Relaxed structures: Pm-3m YZn(111) on Pm-3m LaPd3(111)

4 cells of YZn(111) on 3 of LaPd3(111), with [1-10] along [1-21]; the film is strained by +2.0% and +2.0% in the plane and −1.1% along its normal. The learned potential PET-MAD placed the film on the substrate, for up to three pairs of terminations. DFT then relaxed up to 6 Å on each side of the interface, with the rest of the substrate held and the rest of the film rigid, and the same atoms of each slab alone.

The interface (15 La, 45 Pd, 24 Y and 24 Zn atoms), relaxed in r2SCAN+rVV10:
108
Lattice="0 10.2481 0 -8.8751 -5.124 0 0 0 35.84" pbc="T T F"
La -2.961 -1.696 6.643
La -5.919 3.428 6.643
La -0.003 3.428 6.643
Pd -7.376 -4.253 6.873
Pd -5.914 -1.72 6.876
Pd -7.417 0.872 6.875
Pd -4.417 0.871 6.873
Pd -1.5 0.872 6.875
Pd -8.873 3.404 6.876
Pd -2.956 3.404 6.876
Pd -4.459 5.996 6.875
Pd -1.459 5.995 6.873
Pd -7.428 -2.541 9.182
Pd -4.402 -2.537 9.184
La -5.916 0.003 9.199
Pd -2.958 -0.033 9.184
La 0.001 0.003 9.199
Pd -7.361 2.587 9.184
Pd -4.469 2.583 9.182
Pd -1.444 2.587 9.184
Pd -5.916 5.091 9.184
La -2.957 5.127 9.199
Pd 0 5.091 9.184
Pd -1.511 7.708 9.182
La -5.917 -3.416 11.602
Pd -7.396 -0.854 11.602
Pd -4.438 -0.854 11.602
Pd -1.479 -0.854 11.602
Pd -5.917 1.708 11.602
La -2.958 1.708 11.602
Pd 0 1.708 11.602
Pd -7.396 4.27 11.602
Pd -4.438 4.27 11.602
Pd -1.479 4.27 11.602
Pd -2.958 6.832 11.602
La 0 6.832 11.602
La -8.829 -1.713 13.928
Pd -2.969 3.403 13.944
La -2.976 -1.702 14.037
Pd -7.326 0.829 14.02
Pd -1.44 0.803 14.005
La -5.925 3.408 14.006
Pd -4.47 5.995 13.992
Pd -1.458 5.995 13.975
Pd -5.892 -1.715 14.107
Pd -4.447 0.854 14.07
Pd -7.424 5.948 14.057
Pd -0.006 8.551 14.052
Pd -1.542 2.527 16.204
La -2.971 5.105 16.194
Pd -8.817 0.089 16.335
Pd -7.445 -2.579 16.41
Pd -2.994 0.075 16.442
Pd -7.399 2.501 16.377
Pd -5.947 5.285 16.424
Pd -1.385 7.627 16.448
La -5.867 -0.04 16.598
Pd -4.378 2.579 16.62
La -0.091 10.154 16.608
Pd -4.421 7.678 16.792
Zn -0.303 3.504 18.184
Zn -2.504 1.764 18.345
Zn -6.091 3.613 18.323
Zn -2.432 6.88 18.605
Y -6.705 -3.531 18.861
Y -8.296 1.572 18.859
Y -3.347 -0.831 19.224
Y -3.414 4.251 19.491
Zn -5.002 1.671 19.949
Zn -0.281 9.408 20.133
Zn -0.339 4.207 20.514
Zn -4.4 6.932 20.496
Y -1.672 1.642 21.213
Y -6.305 -0.82 21.252
Y -6.36 4.157 21.317
Y -1.614 6.847 21.431
Zn -7.704 -3.397 22.181
Zn -3.301 -0.955 22.301
Zn -7.653 1.643 22.302
Zn -3.21 4.277 22.397
Y -4.667 1.669 23.212
Y -4.763 6.775 23.326
Y -0.334 9.404 23.339
Y -0.331 4.189 23.408
Zn -6.227 -0.896 24.341
Zn -1.79 1.666 24.341
Zn -6.227 4.229 24.341
Zn -1.79 6.79 24.341
Y -7.71 -3.459 25.355
Y -3.272 -0.897 25.355
Y -7.71 1.665 25.355
Y -3.272 4.227 25.355
Zn -4.748 1.668 26.343
Zn -0.311 4.23 26.343
Zn -4.748 6.792 26.343
Zn -0.311 9.354 26.343
Y -6.228 -0.895 27.377
Y -1.791 1.667 27.377
Y -6.228 4.229 27.377
Y -1.791 6.791 27.377
Zn -7.708 -3.457 28.444
Zn -3.271 -0.895 28.444
Zn -7.708 1.667 28.444
Zn -3.271 4.229 28.444
Y -4.752 1.67 29.25
Y -0.314 4.232 29.25
Y -4.752 6.794 29.25
Y -0.314 9.356 29.25

The strained slab of Pm-3m YZn(111) alone (24 Y and 24 Zn atoms), relaxed in r2SCAN+rVV10:
48
Lattice="0 10.2481 0 -8.8751 -5.124 0 0 0 24" pbc="T T F"
Zn -6.206 -0.899 6.659
Zn -1.769 1.663 6.659
Zn -6.206 4.225 6.659
Zn -1.769 6.787 6.659
Y -7.687 -3.464 7.39
Y -3.25 -0.902 7.39
Y -7.687 1.66 7.39
Y -3.25 4.222 7.39
Zn -4.727 1.663 8.173
Zn -0.289 4.226 8.173
Zn -4.727 6.787 8.173
Zn -0.289 9.35 8.173
Y -6.208 -0.901 9.415
Y -1.771 1.661 9.415
Y -6.208 4.223 9.415
Y -1.771 6.785 9.415
Zn -7.689 -3.464 10.396
Zn -3.251 -0.902 10.396
Zn -7.689 1.66 10.396
Zn -3.251 4.222 10.396
Y -4.726 1.668 11.385
Y -0.289 4.23 11.385
Y -4.726 6.792 11.385
Y -0.289 9.354 11.385
Zn -6.206 -0.895 12.417
Zn -1.768 1.667 12.417
Zn -6.206 4.229 12.417
Zn -1.768 6.791 12.417
Y -7.688 -3.458 13.431
Y -3.251 -0.896 13.431
Y -7.688 1.666 13.431
Y -3.251 4.228 13.431
Zn -4.727 1.668 14.42
Zn -0.289 4.23 14.42
Zn -4.727 6.792 14.42
Zn -0.289 9.354 14.42
Y -6.206 -0.895 15.454
Y -1.769 1.667 15.454
Y -6.206 4.229 15.454
Y -1.769 6.791 15.454
Zn -7.687 -3.457 16.521
Zn -3.249 -0.895 16.521
Zn -7.687 1.667 16.521
Zn -3.249 4.229 16.521
Y -4.73 1.67 17.326
Y -0.293 4.232 17.326
Y -4.73 6.794 17.326
Y -0.293 9.356 17.326

The interface (15 La, 45 Pd, 24 Y and 24 Zn atoms), relaxed in r2SCAN+rVV10:
108
Lattice="0 10.2481 0 -8.8751 -5.124 0 0 0 35.84" pbc="T T F"
La -2.961 -1.696 6.582
La -5.919 3.428 6.582
La -0.003 3.428 6.582
Pd -7.376 -4.253 6.812
Pd -5.914 -1.72 6.815
Pd -7.417 0.872 6.814
Pd -4.417 0.871 6.812
Pd -1.5 0.872 6.814
Pd -8.873 3.404 6.815
Pd -2.956 3.404 6.815
Pd -4.459 5.996 6.814
Pd -1.459 5.995 6.812
Pd -7.428 -2.541 9.121
Pd -4.402 -2.537 9.123
La -5.916 0.003 9.138
Pd -2.958 -0.033 9.123
La 0.001 0.003 9.138
Pd -7.361 2.587 9.123
Pd -4.469 2.583 9.121
Pd -1.444 2.587 9.123
Pd -5.916 5.091 9.123
La -2.957 5.127 9.138
Pd 0 5.091 9.123
Pd -1.511 7.708 9.121
La -5.917 -3.416 11.541
Pd -7.396 -0.854 11.541
Pd -4.438 -0.854 11.541
Pd -1.479 -0.854 11.541
Pd -5.917 1.708 11.541
La -2.958 1.708 11.541
Pd 0 1.708 11.541
Pd -7.396 4.27 11.541
Pd -4.438 4.27 11.541
Pd -1.479 4.27 11.541
Pd -2.958 6.832 11.541
La 0 6.832 11.541
Pd -7.441 0.857 13.941
Pd -4.526 0.855 13.917
Pd -1.469 0.875 13.905
La -2.879 8.489 13.933
Pd 0.001 8.613 13.881
Pd -7.421 -4.26 13.951
Pd -5.914 -1.733 13.984
Pd -2.939 3.36 13.978
La -5.856 3.488 13.953
Pd -1.469 5.901 13.966
Pd -4.397 5.976 13.98
La -8.842 -1.724 14.067
Pd -3.123 0.111 16.127
Pd -7.459 2.71 16.068
La -6.131 -0.042 16.333
La -0.205 0.123 16.349
La -2.903 4.895 16.316
Pd -4.25 7.722 16.297
Pd -6.85 -3.057 16.427
Pd -0.198 5.734 16.573
Pd -4.703 2.48 16.771
Pd -6.229 4.757 17.514
Pd -2.093 2.199 17.64
Pd -2.069 8.233 17.871
Y -8.52 -1.752 18.286
Y -8.191 2.764 18.637
Y -3.834 0.237 18.771
Y -4.237 6.434 18.768
Zn -1.299 5.788 19.103
Zn -5.224 3.155 19.269
Zn -0.967 0.573 19.479
Zn -5.94 -1.75 19.571
Y -2.407 3.162 20.347
Y -6.95 5.592 20.369
Y -6.785 0.698 20.725
Y -2.139 8.32 20.71
Zn -8.213 -1.995 21.425
Zn -3.874 5.694 21.599
Zn -3.752 0.644 21.661
Zn -8.215 3.206 21.678
Y -5.297 -2.002 22.458
Y -5.274 3.195 22.485
Y -0.919 5.644 22.47
Y -0.862 0.705 22.564
Zn -2.42 3.157 23.503
Zn -6.793 5.701 23.472
Zn -6.813 0.604 23.616
Zn -2.343 8.297 23.622
Y -8.272 -1.962 24.579
Y -3.835 0.6 24.579
Y -8.272 3.162 24.579
Y -3.835 5.724 24.579
Zn -5.31 -1.96 25.585
Zn -0.873 0.602 25.585
Zn -5.31 3.164 25.585
Zn -0.873 5.726 25.585
Y -6.794 0.599 26.56
Y -2.356 3.161 26.56
Y -6.794 5.723 26.56
Y -2.356 8.285 26.56
Zn -8.272 -1.958 27.746
Zn -3.834 0.604 27.746
Zn -8.272 3.166 27.746
Zn -3.834 5.728 27.746
Y -5.315 -1.961 28.612
Y -0.877 0.601 28.612
Y -5.315 3.163 28.612
Y -0.877 5.725 28.612
Zn -6.794 0.6 29.299
Zn -2.356 3.162 29.299
Zn -6.794 5.724 29.299
Zn -2.356 8.286 29.299

The strained slab of Pm-3m YZn(111) alone (24 Y and 24 Zn atoms), relaxed in r2SCAN+rVV10:
48
Lattice="0 10.2481 0 -8.8751 -5.124 0 0 0 24" pbc="T T F"
Y -8.287 -1.978 6.648
Y -3.849 0.587 6.649
Y -8.286 3.152 6.648
Y -3.856 5.711 6.648
Zn -5.328 -1.969 7.484
Zn -0.892 0.592 7.487
Zn -5.329 3.155 7.485
Zn -0.891 5.716 7.487
Y -6.803 0.598 8.581
Y -2.366 3.162 8.58
Y -6.802 5.724 8.584
Y -2.365 8.283 8.58
Zn -8.281 -1.958 9.586
Zn -3.841 0.602 9.585
Zn -8.279 3.164 9.586
Zn -3.842 5.727 9.586
Y -5.318 -1.952 10.578
Y -0.881 0.61 10.578
Y -5.317 3.17 10.579
Y -0.881 5.734 10.581
Zn -6.801 0.605 11.577
Zn -2.362 3.167 11.576
Zn -6.8 5.728 11.578
Zn -2.363 8.291 11.576
Y -8.28 -1.957 12.611
Y -3.843 0.605 12.611
Y -8.28 3.167 12.611
Y -3.843 5.729 12.611
Zn -5.319 -1.955 13.616
Zn -0.881 0.607 13.616
Zn -5.319 3.169 13.616
Zn -0.881 5.731 13.616
Y -6.802 0.604 14.592
Y -2.365 3.166 14.592
Y -6.802 5.728 14.592
Y -2.365 8.29 14.592
Zn -8.28 -1.954 15.777
Zn -3.842 0.608 15.777
Zn -8.28 3.17 15.777
Zn -3.842 5.732 15.777
Y -5.323 -1.957 16.643
Y -0.885 0.605 16.643
Y -5.323 3.167 16.643
Y -0.885 5.729 16.643
Zn -6.802 0.604 17.33
Zn -2.364 3.167 17.33
Zn -6.802 5.729 17.33
Zn -2.364 8.29 17.33
